Computed properties of Cs6TaNbPo8 (P-43m)

Cs6TaNbPo8 was modelled from Rb3TaPo4 (I-43m; itself a constructed crystal) by replacing Rb by Cs, then replacing 50% of the Ta by Nb in an ordered pattern.

How was it computed?
r2SCAN: meta-GGA DFT (VASP), gave the structure
HSE06: hybrid DFT (VASP), at the r2SCAN geometry
PBEsol: plane-wave DFT (VASP), relaxed for itself
LAK: meta-GGA DFT (VASP), at the r2SCAN geometry

Computing times, on virtual CPUs of a shared Intel Xeon server
Method | k-points | One run
r2SCAN (VASP) | 3×3×3 | 5.9 min on 6 CPUs
PBEsol (VASP) | 3×3×3 | 3.8 min on 4 CPUs
LAK (VASP) | 3×3×3 | 6.6 min on 2 CPUs
MS0 (VASP) | 3×3×3 | 4.2 min on 8 CPUs
HSE06 (VASP) | 2×2×2 | 8 min on 16 CPUs
DD-RSH-CAM (VASP) | 2×2×2 | 14 min on 16 CPUs
One run is the wall time to compute the 16-atom cell from scratch, at fixed geometry with those k-points, plus any analysis of its bands, orbitals and charges, which differs between methods. One run of DD-RSH-CAM (VASP) leaves out the run for its permittivity.

Spin-orbit coupling splits the 6p bands of Po by 2 eV or more, so the gaps, masses and densities of states of a method without it are rough.

Where are the atoms?
Cubic, P-43m (No. 215), with a = 9.388 Å
Cs 3d (0, 0, 1/2), 3c (0, 1/2, 1/2)
Nb 1a (0, 0, 0)
Ta 1b (1/2, 1/2, 1/2)
Po 4e (0.167, 0.167, 0.167), 4e (0.333, 0.333, 0.667)

Ta has 4 Po at 2.71 Å; Nb has 4 Po at 2.71 Å.

What does the calculation predict?
Property | r2SCAN | HSE06 | PBEsol | LAK
Band gap (eV) | 1.44 | 1.82 | 1.14 | 1.33
Formation energy (eV/atom) | −0.790 | n/a | −0.535 | n/a
Volume per atom (Å³) | 51.71 | n/a | 48.40 | n/a
Harmonic-mean electron mass (m_e) | 0.898 | n/a | 0.782 | 0.795
Harmonic-mean hole mass (m_e) | 0.96 | n/a | 0.86 | 0.88

In r2SCAN the gap is direct in this ordered cell; the valence edge is mainly Po p; the conduction edge is mainly Nb d and Ta d. The machine-learned potential PET-MAD-S 1.6+D3(BJ) has no result, as it shrinks the cell's volume by over 3%, and such a cell with this element isn't given.